Relaxed structures from a DFT study of Si at the coincidence interface of Ir(111) with O-terminated α-quartz SiO2(0001)

They can include metastable forms and reference structures, such as a clean host or a free molecule. Learned potentials proposed many of the starting structures, and made any amorphous part.

A periodic cell (Ir107Si), relaxed in r2SCAN:
108
Lattice="11.5349 0 0 0 11.5349 0 0 0 11.5349" pbc="T T T"
Ir 3.85 0 0.001
Si 7.69 0 0
Ir 11.528 -0.001 -0.001
Ir 1.922 1.922 0.001
Ir 5.783 1.906 0
Ir 9.597 1.906 0
Ir 7.689 3.838 0.001
Ir 0.005 3.85 0
Ir 3.84 3.851 -0.001
Ir 1.922 5.767 0
Ir 5.768 5.767 0
Ir 9.611 5.767 0.001
Ir 0.005 7.684 0.001
Ir 3.839 7.684 0
Ir 7.689 7.697 0
Ir 1.922 9.612 0
Ir 5.783 9.629 0.001
Ir 9.596 9.628 0.001
Ir 1.922 0 1.921
Ir 5.781 0 1.909
Ir 9.598 -0.001 1.908
Ir 3.848 1.923 1.923
Ir 7.689 1.906 1.907
Ir 11.532 1.923 1.923
Ir 1.922 3.844 1.926
Ir 5.766 3.842 1.923
Ir 9.612 3.841 1.923
Ir 3.845 5.767 1.926
Ir 7.69 5.768 1.921
Ir 11.534 5.768 1.926
Ir 1.922 7.69 1.926
Ir 5.767 7.693 1.923
Ir 9.613 7.692 1.923
Ir 3.847 9.611 1.924
Ir 7.689 9.628 1.907
Ir 11.531 9.612 1.923
Ir 7.689 0 3.839
Ir 1.922 1.925 3.845
Ir 5.766 1.924 3.843
Ir 9.612 1.922 3.842
Ir 3.846 3.844 3.844
Ir 11.533 3.843 3.844
Ir 1.921 5.767 3.846
Ir 5.763 5.767 3.845
Ir 9.615 5.767 3.845
Ir 3.846 7.691 3.844
Ir 11.533 7.692 3.844
Ir 1.922 9.609 3.845
Ir 5.766 9.612 3.842
Ir 9.612 9.612 3.842
Ir 0.005 0 3.85
Ir 3.839 0 3.85
Ir 7.689 3.85 3.851
Ir 7.69 7.684 3.85
Ir 1.922 0 5.768
Ir 5.769 0 5.767
Ir 9.611 0 5.768
Ir -0.001 1.925 5.768
Ir 3.845 1.925 5.768
Ir 7.69 1.922 5.768
Ir 1.922 3.846 5.768
Ir 5.764 3.844 5.768
Ir 9.615 3.845 5.768
Ir 0.001 5.767 5.767
Ir 3.843 5.768 5.768
Ir 7.689 5.767 5.768
Ir 1.922 7.689 5.768
Ir 5.764 7.69 5.768
Ir 9.615 7.69 5.768
Ir -0.001 9.609 5.768
Ir 3.845 9.61 5.767
Ir 7.689 9.613 5.768
Ir 0.005 0 7.685
Ir 3.839 -0.001 7.685
Ir 7.69 0 7.696
Ir 1.922 1.925 7.69
Ir 5.767 1.923 7.693
Ir 9.612 1.923 7.693
Ir 3.846 3.843 7.691
Ir 11.533 3.844 7.692
Ir 7.689 3.85 7.685
Ir 1.923 5.768 7.689
Ir 5.764 5.768 7.69
Ir 9.615 5.767 7.69
Ir 3.846 7.692 7.691
Ir 7.689 7.684 7.684
Ir 11.533 7.69 7.691
Ir 1.922 9.609 7.691
Ir 5.767 9.612 7.693
Ir 9.613 9.611 7.693
Ir 1.922 0 9.614
Ir 5.781 0 9.627
Ir 9.598 -0.001 9.626
Ir 3.848 1.922 9.613
Ir 7.689 1.907 9.629
Ir 11.532 1.923 9.612
Ir 1.922 3.844 9.61
Ir 5.766 3.842 9.612
Ir 9.612 3.842 9.612
Ir 3.845 5.767 9.609
Ir 7.689 5.767 9.614
Ir 11.534 5.767 9.609
Ir 1.922 7.691 9.609
Ir 5.767 7.694 9.612
Ir 9.613 7.693 9.612
Ir 3.847 9.612 9.612
Ir 7.69 9.628 9.628
Ir 11.531 9.612 9.612

A periodic cell (Ir108Si), relaxed in r2SCAN:
109
Lattice="11.5349 0 0 0 11.5349 0 0 0 11.5349" pbc="T T T"
Ir 7.688 7.691 0.001
Si 1.92 1.924 1.922
Ir 4.131 1.923 1.922
Ir 7.688 1.924 1.922
Ir 11.243 1.924 1.922
Ir 5.797 3.888 1.922
Ir 9.58 3.889 1.922
Ir 1.921 4.135 1.923
Ir 3.886 5.8 1.922
Ir 7.689 5.774 1.922
Ir 11.49 5.799 1.922
Ir 1.921 7.691 1.922
Ir 5.77 7.691 1.921
Ir 9.606 7.691 1.923
Ir 3.886 9.583 1.922
Ir 7.687 9.608 1.923
Ir 11.491 9.582 1.922
Ir 1.92 11.248 1.921
Ir 5.795 11.494 1.922
Ir 9.579 11.493 1.923
Ir 5.774 5.777 3.848
Ir 9.602 5.777 3.849
Ir 7.688 7.691 3.843
Ir 5.774 9.605 3.849
Ir 9.602 9.605 3.848
Ir 5.797 1.923 3.887
Ir 9.58 1.924 3.887
Ir 3.85 3.853 3.851
Ir 7.688 3.854 3.854
Ir 11.526 3.852 3.852
Ir 1.921 5.799 3.888
Ir 3.851 7.691 3.854
Ir 11.525 7.691 3.853
Ir 1.92 9.582 3.887
Ir 3.848 11.529 3.851
Ir 7.688 11.528 3.854
Ir 11.526 11.53 3.851
Ir 1.921 1.924 4.132
Ir 3.885 1.923 5.798
Ir 7.688 1.923 5.773
Ir 11.491 1.923 5.798
Ir 5.775 3.85 5.776
Ir 1.921 3.889 5.798
Ir 9.602 3.851 5.777
Ir 3.847 5.777 5.776
Ir 7.688 5.77 5.768
Ir 11.528 5.778 5.777
Ir 1.92 7.691 5.772
Ir 5.767 7.691 5.769
Ir 9.608 7.691 5.769
Ir 3.847 9.605 5.777
Ir 7.688 9.611 5.768
Ir 11.529 9.605 5.776
Ir 1.92 11.494 5.798
Ir 5.773 11.533 5.776
Ir 9.601 11.532 5.776
Ir 7.688 0.001 7.689
Ir 1.921 1.924 7.69
Ir 5.77 1.924 7.69
Ir 9.606 1.923 7.689
Ir 7.688 3.846 7.69
Ir 3.852 3.854 7.69
Ir 11.525 3.853 7.69
Ir 1.921 5.773 7.689
Ir 5.767 5.77 7.69
Ir 9.609 5.77 7.69
Ir 3.842 7.69 7.69
Ir 7.688 7.691 7.69
Ir 11.534 7.692 7.69
Ir 1.92 9.609 7.69
Ir 5.767 9.612 7.689
Ir 9.609 9.612 7.689
Ir 3.851 11.528 7.69
Ir 11.524 11.528 7.69
Ir 3.885 1.924 9.582
Ir 7.688 1.924 9.607
Ir 11.491 1.924 9.581
Ir 9.603 3.849 9.604
Ir 1.921 3.888 9.581
Ir 5.775 3.85 9.603
Ir 3.847 5.778 9.603
Ir 7.688 5.771 9.611
Ir 11.529 5.778 9.603
Ir 1.921 7.692 9.607
Ir 5.768 7.691 9.61
Ir 9.609 7.692 9.61
Ir 3.848 9.604 9.603
Ir 7.688 9.612 9.611
Ir 11.529 9.605 9.604
Ir 1.921 11.493 9.581
Ir 5.775 11.532 9.603
Ir 9.601 11.533 9.603
Ir 1.92 1.924 11.246
Ir 5.796 1.923 11.493
Ir 9.579 1.924 11.492
Ir 3.85 3.853 11.528
Ir 7.688 3.854 11.525
Ir 11.528 3.853 11.528
Ir 1.921 5.8 11.492
Ir 5.774 5.778 11.531
Ir 9.602 5.777 11.531
Ir 3.851 7.691 11.526
Ir 11.525 7.691 11.526
Ir 1.92 9.583 11.492
Ir 5.774 9.605 11.531
Ir 9.602 9.605 11.531
Ir 3.85 11.53 11.527
Ir 7.688 11.528 11.525
Ir 11.526 11.529 11.529

A periodic cell (Ir78O48Si21), relaxed in r2SCAN with the first 25 atoms held:
147
Lattice="9.5154 2.3545 0 -6.7967 7.0634 0 0.8996 0.0481 23.8872" pbc="T T T"
Ir -0.681 1.996 0.01
Ir 1.991 2.03 0.013
Ir 4.711 2.02 0.024
Ir 7.373 2.006 0.012
Ir -2.09 4.313 0.049
Ir -0.788 6.667 0.036
Ir 4.712 6.738 0.035
Ir 0.621 4.396 0.058
Si 3.661 5.939 20.969
Si 1.976 1.242 21.064
Si 6.921 3.018 21.11
Si -1.114 5.531 21.125
O 3.867 4.544 21.793
O -5.101 6.904 21.824
O 6.925 4.425 21.892
O 2.847 6.952 21.947
O -1.066 4.178 21.991
O 1.692 2.418 22.22
O -1.355 6.789 22.16
O 6.952 1.861 22.285
Ir 4.201 4.455 23.779
Ir -5.232 6.776 23.821
Ir 6.935 4.45 23.862
Ir -2.529 6.747 23.866
Ir 2.864 6.812 23.873
Ir 3.342 1.261 2.135
Ir 4.696 3.613 2.124
Ir 7.434 3.614 2.114
Ir -4.809 5.972 2.13
Ir 0.632 5.976 2.122
Ir 1.994 8.327 2.112
Ir 0.64 1.236 2.192
Ir -0.725 3.592 2.197
Ir 2.014 3.617 2.18
Ir -2.1 5.938 2.209
Ir 6.055 5.946 2.169
Ir 3.338 5.964 2.152
Ir -0.73 8.31 2.224
Ir -2.09 2.815 4.356
Ir 0.644 2.816 4.389
Ir 3.359 2.817 4.366
Ir 6.076 2.814 4.386
Ir 8.793 2.819 4.365
Ir -3.445 5.18 4.38
Ir -0.724 5.166 4.374
Ir 2.002 5.176 4.373
Ir 4.708 5.166 4.381
Ir -4.802 7.517 4.372
Ir -2.072 7.529 4.404
Ir 0.642 7.522 4.369
Ir 3.352 7.517 4.398
Ir -0.715 2.035 6.608
Ir 4.718 2.038 6.612
Ir 7.438 2.043 6.606
Ir 2.005 2.052 6.6
Ir -2.075 4.389 6.601
Ir 0.641 4.398 6.595
Ir 3.364 4.396 6.618
Ir 6.078 4.393 6.589
Ir -6.16 6.734 6.583
Ir 2 6.742 6.599
Ir 4.72 6.743 6.601
Ir -3.445 6.755 6.591
Ir -0.699 6.756 6.604
Ir 0.647 1.237 8.768
Ir 3.387 1.27 8.824
Ir -0.727 3.606 8.818
Ir 2.019 3.614 8.814
Ir 4.718 3.606 8.81
Ir 7.463 3.619 8.805
Ir -4.789 5.978 8.763
Ir -2.077 5.987 8.818
Ir 0.652 5.968 8.818
Ir 6.09 5.991 8.769
Ir 3.373 5.952 8.876
Ir -0.701 8.293 8.854
Ir 2.015 8.305 8.87
Ir 1.997 0.531 10.914
Ir 6.112 2.833 10.922
Ir -3.448 5.272 10.939
Ir 0.675 2.826 10.952
Ir 3.394 2.848 11.029
Ir -2.107 2.866 11.004
Ir 8.827 2.867 10.955
Ir -0.738 5.155 10.998
Ir 2.046 5.182 11.005
Ir 4.791 5.184 10.98
Ir 0.663 7.527 11.025
Ir -2.039 7.552 11.046
Ir 3.433 7.566 11.003
O 4.843 7.683 12.711
O 6.008 5.302 12.785
O 8.771 2.822 12.88
Si 0.113 4.075 12.908
O 3.589 2.961 12.998
O 0.779 7.517 13.03
O -2.023 7.658 13.031
O 1.598 4.931 13.161
Si 5.479 6.551 13.722
Si 4.521 1.963 13.866
O -0.418 2.945 13.938
Si 1.009 6.277 13.967
Si -0.242 1.328 14.112
O 1.325 1.102 14.404
O 5.883 2.726 14.36
O -0.361 5.387 14.358
O -2.887 4.933 14.596
O 4.346 5.986 14.707
O 3.771 1.56 15.255
O 8.366 3.183 15.342
O 1.857 6.593 15.273
Si -1.568 5.16 15.485
Si 2.278 1.181 15.699
Si 6.802 2.928 15.673
Si 3.255 6.022 15.885
O -1.343 3.868 16.41
O 3.029 4.54 16.441
O -1.456 6.45 16.428
O -4.573 6.805 16.411
O 6.386 4.24 16.542
O 6.703 1.626 16.596
O 1.743 2.286 16.757
O 3.659 7.01 17.07
Si 7.307 5.268 17.397
Si -0.643 7.442 17.43
Si 2.426 3.521 17.543
Si 4.071 8.473 17.579
O 9.565 2.258 17.989
O 0.655 6.736 18.087
O 6.273 6.151 18.251
O -1.16 2.193 18.374
O 1.258 4.232 18.402
O 3.638 3.035 18.479
O -1.68 7.921 18.558
O -4.502 6.009 18.876
Si 9.17 3.366 19.095
Si 1.253 5.671 19.145
Si 4.463 2.041 19.439
Si -3.574 4.823 19.446
O 2.794 5.912 19.594
O 0.991 1.557 19.818
O -2.211 5.476 19.968
O 8.226 2.71 20.219
O 5.637 2.867 20.157
O 3.492 1.386 20.545
O 0.338 5.72 20.456
O 5.158 6.451 20.637

A periodic cell (Ir78O48Si21), relaxed in r2SCAN with the first 25 atoms held:
147
Lattice="9.5154 2.3545 0 -6.7967 7.0634 0 0.8996 0.0481 23.8872" pbc="T T T"
Ir -0.681 1.996 0.01
Ir 1.991 2.03 0.013
Ir 4.711 2.02 0.024
Ir 7.373 2.006 0.012
Ir -2.09 4.313 0.049
Ir -0.788 6.667 0.036
Ir 4.712 6.738 0.035
Ir 0.621 4.396 0.058
Si 3.661 5.939 20.969
Si 1.976 1.242 21.064
Si 6.921 3.018 21.11
Si -1.114 5.531 21.125
O 3.867 4.544 21.793
O -5.101 6.904 21.824
O 6.925 4.425 21.892
O 2.847 6.952 21.947
O -1.066 4.178 21.991
O 1.692 2.418 22.22
O -1.355 6.789 22.16
O 6.952 1.861 22.285
Ir 4.201 4.455 23.779
Ir -5.232 6.776 23.821
Ir 6.935 4.45 23.862
Ir -2.529 6.747 23.866
Ir 2.864 6.812 23.873
Ir 3.332 1.252 2.134
Ir 4.682 3.611 2.113
Ir 7.42 3.606 2.118
Ir -4.818 5.969 2.134
Ir 0.62 5.965 2.125
Ir 3.327 5.956 2.145
Ir 1.988 8.319 2.114
Ir 0.625 1.234 2.193
Ir -0.735 3.59 2.199
Ir 1.999 3.602 2.182
Ir -2.113 5.928 2.206
Ir 6.038 5.937 2.172
Ir -0.747 8.305 2.225
Ir -2.112 2.802 4.36
Ir 0.62 2.802 4.398
Ir 3.332 2.795 4.362
Ir 6.049 2.799 4.385
Ir 8.769 2.803 4.361
Ir -3.47 5.169 4.386
Ir -0.752 5.157 4.382
Ir 1.977 5.161 4.373
Ir 4.683 5.151 4.38
Ir -4.831 7.505 4.372
Ir -2.104 7.514 4.405
Ir 0.614 7.507 4.37
Ir 3.327 7.504 4.385
Ir -0.743 2.021 6.6
Ir 1.978 2.019 6.62
Ir 4.68 2.024 6.606
Ir 7.398 2.025 6.606
Ir -2.112 4.369 6.602
Ir 0.613 4.372 6.609
Ir 3.33 4.376 6.595
Ir 6.032 4.372 6.583
Ir -6.187 6.725 6.587
Ir -3.465 6.726 6.627
Ir -0.752 6.728 6.593
Ir 1.957 6.724 6.593
Ir 4.691 6.728 6.602
Ir 0.602 1.234 8.777
Ir -0.756 3.597 8.779
Ir 4.681 3.576 8.782
Ir 7.411 3.585 8.791
Ir -4.843 5.932 8.793
Ir 0.593 5.949 8.827
Ir 3.275 5.926 8.804
Ir 6.064 5.936 8.818
Ir -2.131 5.954 8.847
Ir 1.925 8.28 8.791
Ir 3.31 1.227 8.885
Ir 1.956 3.579 8.878
Ir -0.774 8.273 8.853
Ir 8.753 2.759 10.913
Ir -0.802 5.158 10.943
Ir 4.664 5.166 10.938
Ir 3.307 7.457 10.91
Ir 1.898 0.469 10.977
Ir -2.092 2.821 10.976
Ir 0.553 2.825 10.988
Ir 3.31 2.819 11.022
Ir 6.076 2.831 10.974
Ir 1.952 5.148 11.034
Ir -3.518 5.151 10.985
Ir -2.129 7.528 11.051
Ir 0.583 7.511 11.056
O 0.391 0.13 12.646
O -0.496 2.629 12.813
Si 5.358 3.939 12.906
O -3.889 5.298 12.901
O 1.778 5.058 12.998
O 0.64 7.456 13.05
O -2.221 7.579 13.064
O 3.848 3.121 13.195
Si -0.021 1.339 13.692
O 6.046 5.112 13.808
Si 0.839 6.062 13.852
Si 4.447 1.78 13.994
Si 5.564 6.65 14.136
O 5.842 2.691 14.316
O -0.572 5.335 14.256
O 1.321 1.723 14.492
O 8.38 3.141 14.733
O 4.058 6.436 14.652
O -3.011 4.928 15.273
O 1.551 6.349 15.29
O 3.747 1.472 15.394
Si 6.996 2.91 15.516
Si -1.441 5.127 15.6
Si 2.177 1.311 15.788
Si 3.041 6.083 15.839
O -4.933 6.864 16.218
O -1.066 3.764 16.401
O 3.155 4.55 16.366
O 0.066 8.635 16.367
O 6.681 4.158 16.485
O -1.265 6.375 16.595
O 1.854 2.313 16.995
O 3.373 7.05 17.077
Si -2.059 2.929 17.375
Si -0.575 7.574 17.409
Si 3.935 8.485 17.507
Si 2.472 3.691 17.569
O 9.497 2.322 18.006
O 6.349 6.182 18.127
O 1.239 4.51 18.214
O 5.05 1.155 18.312
O 0.658 7.071 18.314
O -1.149 2.268 18.512
O 3.596 3.321 18.659
O -4.482 5.998 18.683
Si 9.164 3.396 19.152
Si 1.243 5.828 19.155
Si -3.563 4.833 19.339
Si 4.423 2.16 19.412
O 2.779 5.967 19.614
O 0.994 1.581 19.838
O -2.23 5.5 19.958
O 5.645 2.864 20.168
O 8.246 2.698 20.264
O 3.481 1.383 20.474
O 0.338 5.685 20.465
O 5.138 6.451 20.516

A periodic cell (Ir78O48Si21), relaxed in r2SCAN with the first 25 atoms held:
147
Lattice="9.5154 2.3545 0 -6.7967 7.0634 0 0.8996 0.0481 23.8872" pbc="T T T"
Ir -0.681 1.996 0.01
Ir 1.991 2.03 0.013
Ir 4.711 2.02 0.024
Ir 7.373 2.006 0.012
Ir -2.09 4.313 0.049
Ir -0.788 6.667 0.036
Ir 4.712 6.738 0.035
Ir 0.621 4.396 0.058
Si 3.661 5.939 20.969
Si 1.976 1.242 21.064
Si 6.921 3.018 21.11
Si -1.114 5.531 21.125
O 3.867 4.544 21.793
O -5.101 6.904 21.824
O 6.925 4.425 21.892
O 2.847 6.952 21.947
O -1.066 4.178 21.991
O 1.692 2.418 22.22
O -1.355 6.789 22.16
O 6.952 1.861 22.285
Ir 4.201 4.455 23.779
Ir -5.232 6.776 23.821
Ir 6.935 4.45 23.862
Ir -2.529 6.747 23.866
Ir 2.864 6.812 23.873
Ir 3.343 1.247 2.128
Ir 4.693 3.604 2.114
Ir 7.428 3.6 2.115
Ir -4.811 5.96 2.132
Ir 0.632 5.959 2.123
Ir 3.336 5.952 2.14
Ir 1.993 8.312 2.111
Ir 0.633 1.221 2.187
Ir -0.73 3.579 2.195
Ir 2.012 3.596 2.174
Ir -2.102 5.924 2.204
Ir 6.05 5.93 2.169
Ir -0.733 8.296 2.219
Ir -2.089 2.785 4.355
Ir 0.642 2.788 4.384
Ir 3.351 2.787 4.363
Ir 6.068 2.783 4.388
Ir 8.79 2.787 4.358
Ir -0.729 5.139 4.37
Ir 1.998 5.145 4.366
Ir 4.703 5.134 4.373
Ir -3.447 5.152 4.377
Ir -4.812 7.491 4.362
Ir -2.081 7.499 4.393
Ir 0.636 7.49 4.36
Ir 3.349 7.487 4.379
Ir -0.725 1.995 6.595
Ir 2.001 1.993 6.603
Ir 4.721 2.003 6.587
Ir 7.429 2.001 6.593
Ir -2.083 4.345 6.597
Ir 3.361 4.332 6.579
Ir 0.636 4.354 6.588
Ir 6.067 4.354 6.589
Ir -6.154 6.704 6.582
Ir -3.429 6.702 6.601
Ir -0.719 6.719 6.589
Ir 1.998 6.699 6.594
Ir 4.72 6.706 6.585
Ir 0.647 1.205 8.781
Ir 3.393 1.228 8.805
Ir -0.705 3.568 8.758
Ir 4.696 3.564 8.843
Ir 7.441 3.552 8.785
Ir -4.786 5.915 8.774
Ir -2.091 5.938 8.84
Ir 0.651 5.917 8.806
Ir 3.351 5.859 8.784
Ir 6.093 5.91 8.781
Ir 1.978 8.258 8.774
Ir 1.988 3.542 8.859
Ir -0.721 8.241 8.853
Ir 2.007 0.428 10.936
Ir 8.759 2.745 10.926
Ir -2.039 2.752 10.938
Ir 6.102 2.796 10.94
Ir -0.74 5.124 10.916
Ir 3.354 7.455 10.883
Ir 0.592 2.772 11
Ir 3.362 2.781 11.001
Ir -3.411 5.091 10.985
Ir 2.006 5.125 10.982
Ir 4.775 5.152 10.975
Ir 0.647 7.457 11.033
Ir -2.08 7.501 11.057
O 5.723 6.297 12.706
Si 3.753 8.756 12.712
O -0.597 2.757 12.842
O 3.439 2.885 12.944
O 1.917 5.003 12.913
O 0.655 7.334 13.011
O -2.014 7.697 13.027
O 9.156 2.503 13.091
Si -0.361 1.584 13.934
Si 4.399 1.97 13.866
Si 1.17 6.066 13.874
O -4.998 5.922 14.021
Si 5.543 7.014 14.155
O 5.647 2.891 14.382
O 1.09 1.661 14.603
O -2.59 5.246 14.669
O 0.016 5.264 14.68
O 8.035 3.651 15.024
O 2.248 6.589 14.964
O 3.633 1.545 15.23
O 4.848 5.977 15.162
Si 6.665 3.046 15.628
Si -1.285 5.169 15.61
Si 2.144 1.358 15.792
Si 3.421 6.059 15.931
O 6.792 1.603 16.339
O -1.363 3.753 16.381
O -4.757 6.943 16.409
O 3.121 4.582 16.475
O -1.284 6.367 16.678
O 6.343 4.129 16.794
O 1.805 2.38 16.986
O 3.509 7.115 17.137
Si -0.596 7.619 17.42
Si 7.259 5.296 17.46
Si 2.414 3.713 17.635
Si 3.965 8.576 17.607
O 9.479 2.408 17.985
O 6.229 6.29 18.192
O 5.027 1.194 18.323
O 1.172 4.54 18.254
O 0.667 7.127 18.308
O -1.228 2.338 18.545
O 3.514 3.324 18.743
O -4.569 6.098 18.886
Si 9.131 3.467 19.147
Si 1.232 5.88 19.161
Si 4.402 2.177 19.439
Si -3.614 4.912 19.432
O 2.782 5.986 19.609
O 0.971 1.619 19.855
O -2.237 5.537 19.979
O 5.629 2.879 20.189
O 8.238 2.716 20.251
O 3.486 1.37 20.501
O 0.336 5.74 20.478
O 5.149 6.473 20.609

A periodic cell (Ir78O48Si21), relaxed in r2SCAN with the first 25 atoms held:
147
Lattice="9.5154 2.3545 0 -6.7967 7.0634 0 0.8996 0.0481 23.8872" pbc="T T T"
Ir -0.681 1.996 0.01
Ir 1.991 2.03 0.013
Ir 4.711 2.02 0.024
Ir 7.373 2.006 0.012
Ir -2.09 4.313 0.049
Ir -0.788 6.667 0.036
Ir 4.712 6.738 0.035
Ir 0.621 4.396 0.058
Si 3.661 5.939 20.969
Si 1.976 1.242 21.064
Si 6.921 3.018 21.11
Si -1.114 5.531 21.125
O 3.867 4.544 21.793
O -5.101 6.904 21.824
O 6.925 4.425 21.892
O 2.847 6.952 21.947
O -1.066 4.178 21.991
O 1.692 2.418 22.22
O -1.355 6.789 22.16
O 6.952 1.861 22.285
Ir 4.201 4.455 23.779
Ir -5.232 6.776 23.821
Ir 6.935 4.45 23.862
Ir -2.529 6.747 23.866
Ir 2.864 6.812 23.873
Ir 3.352 1.249 2.133
Ir 4.7 3.607 2.116
Ir 7.44 3.603 2.108
Ir -4.799 5.966 2.133
Ir 0.638 5.965 2.127
Ir 3.347 5.956 2.14
Ir 2.011 8.32 2.107
Ir 0.646 1.231 2.186
Ir -0.723 3.587 2.194
Ir 2.021 3.606 2.175
Ir -2.09 5.931 2.209
Ir 6.062 5.934 2.175
Ir -0.719 8.304 2.226
Ir -2.066 2.793 4.358
Ir 0.665 2.8 4.385
Ir 3.373 2.801 4.359
Ir 6.093 2.799 4.391
Ir 8.812 2.8 4.355
Ir -0.704 5.15 4.372
Ir 4.723 5.144 4.382
Ir -3.426 5.162 4.381
Ir 2.022 5.157 4.372
Ir -4.791 7.503 4.365
Ir -2.059 7.516 4.398
Ir 0.66 7.506 4.369
Ir 3.372 7.497 4.381
Ir -0.706 2.021 6.58
Ir 2.038 2.018 6.601
Ir 4.744 2.021 6.6
Ir 7.466 2.016 6.601
Ir -2.056 4.366 6.608
Ir 0.67 4.369 6.601
Ir 3.395 4.371 6.615
Ir 6.095 4.365 6.578
Ir -6.127 6.721 6.579
Ir -3.409 6.718 6.604
Ir -0.685 6.731 6.596
Ir 2.03 6.713 6.59
Ir 4.743 6.72 6.591
Ir 0.664 1.233 8.772
Ir 3.409 1.256 8.791
Ir -0.668 3.579 8.768
Ir 7.495 3.578 8.806
Ir -4.756 5.928 8.765
Ir 0.711 5.936 8.815
Ir 6.138 5.898 8.812
Ir -2.022 5.954 8.764
Ir -0.661 8.289 8.828
Ir 2.037 8.273 8.797
Ir 2.037 3.569 8.88
Ir 4.75 3.593 8.856
Ir 3.419 5.908 8.864
Ir 2.055 0.466 10.927
Ir 8.874 2.728 10.919
Ir 6.15 2.801 10.949
Ir -3.308 5.185 10.943
Ir -0.681 5.153 10.915
Ir 3.447 7.505 10.932
Ir -1.975 2.807 11.003
Ir 0.65 2.78 11.006
Ir 3.429 2.802 11.022
Ir 2.06 5.145 10.999
Ir -1.97 7.534 10.973
Ir 0.688 7.484 11.025
Ir 4.866 5.215 11.052
O 9.077 2.403 12.842
O -0.616 2.686 12.791
Si -3.757 6.602 12.774
O 2.055 5.116 12.933
O 3.489 2.86 12.981
O 5.25 5.458 12.995
O 0.51 7.277 12.998
O -2.481 7.476 13.4
Si -0.356 1.363 13.765
O -4.648 5.716 13.793
Si 1.149 6.071 13.875
Si 4.287 1.976 14.042
Si 5.468 6.565 14.139
O 5.697 2.66 14.411
O 1.101 1.535 14.451
O -2.52 4.611 14.515
O 0.021 5.152 14.598
O 8.115 3.459 14.961
O 2.131 6.654 15.023
O 3.502 1.756 15.431
O 4.698 5.975 15.409
Si -1.292 4.984 15.509
Si 6.752 2.917 15.627
Si 1.979 1.348 15.789
Si 3.228 6.075 16.054
O -4.874 6.895 16.329
O -1.433 6.341 16.404
O 0.022 8.581 16.423
O -1.227 3.717 16.508
O 2.792 4.622 16.576
O 6.433 4.088 16.71
O 1.529 2.333 16.973
O 3.359 7.12 17.257
Si -0.637 7.42 17.334
Si 7.279 5.251 17.474
Si 3.924 8.569 17.608
Si 2.29 3.565 17.685
O 9.46 2.417 18.014
O 0.619 6.746 18.101
O 6.209 6.249 18.152
O -1.7 8.018 18.395
O 3.573 3.09 18.535
O -1.312 2.293 18.645
O 1.147 4.239 18.597
O -4.524 6.104 18.822
Si 9.119 3.454 19.19
Si 1.217 5.729 19.201
Si 4.451 2.05 19.397
Si -3.606 4.891 19.387
O 2.77 5.923 19.617
O 0.976 1.609 19.858
O -2.218 5.482 19.957
O 5.652 2.831 20.14
O 8.27 2.681 20.312
O 3.492 1.356 20.506
O 0.335 5.843 20.525
O 5.133 6.485 20.573
